Relaxed structures from a DFT study of the aqueous cleavage of the Zr-O bond of Zr(OH)2F-OZr(OH)3 (a cluster model of ZrO2) by water; 3 further explicit waters, hydrolysis

They can include metastable forms and fragments. Learned potentials proposed many of the starting structures.

The reactants' complex (1 F, 13 H, 10 O and 2 Zr atoms, singlet), relaxed in B3LYP-D4 in a continuum of water:
26
pbc="F F F"
O 0.188 -0.279 2.369
Zr -1.191 -1.515 1.003
O -2.087 -2.635 -0.413
O -2.866 -0.761 1.81
O -0.949 0.297 -0.183
Zr 0.596 1.73 -0.81
O 1.625 0.003 -1.355
O 1.954 2.979 -1.489
F -0.94 3.049 -0.851
O -0.773 -2.96 2.343
O 0.792 -2.009 -0.033
O -0.288 1.427 -2.976
O 1.096 1.831 1.174
H 0.886 -0.745 2.853
H -1.637 -3.203 -1.054
H -3.313 0.085 1.671
H 2.511 0.026 -1.74
H 2.597 3.565 -1.899
H -1.83 0.625 -0.424
H -0.162 -2.975 3.091
H 1.204 -1.249 -0.582
H 1.493 -2.352 0.541
H -0.234 0.536 -3.356
H -1.191 1.74 -3.15
H 0.604 0.553 1.968
H 1.915 2.237 1.491

The products' complex (1 F, 13 H, 10 O and 2 Zr atoms, singlet), relaxed in B3LYP-D4 in a continuum of water:
26
pbc="F F F"
O 0.65 1.718 0.307
Zr 2.286 0.229 -0.118
O 3.323 -1.297 -0.905
O 3.391 0.497 1.533
O 0.733 -0.435 -1.628
Zr -2.635 -0.388 -0.048
O -4.498 0.134 0.517
O -1.48 -1.706 1.041
F -3.42 -1.982 -1.016
O 3.057 1.721 -1.208
O 0.986 -0.996 1.27
O -1.717 1.117 1.066
O -1.751 0.374 -1.718
H -0.297 1.479 0.624
H 3.126 -1.814 -1.698
H 3.35 0.034 2.381
H -4.651 0.907 1.079
H -1.589 -2.658 0.893
H -0.216 -0.1 -1.705
H 2.805 2.654 -1.238
H 1.142 -0.909 2.222
H 0.015 -1.286 1.156
H 0.747 -1.342 -1.971
H -1.777 1.191 2.029
H 0.575 2.495 -0.266
H -2.155 0.364 -2.599
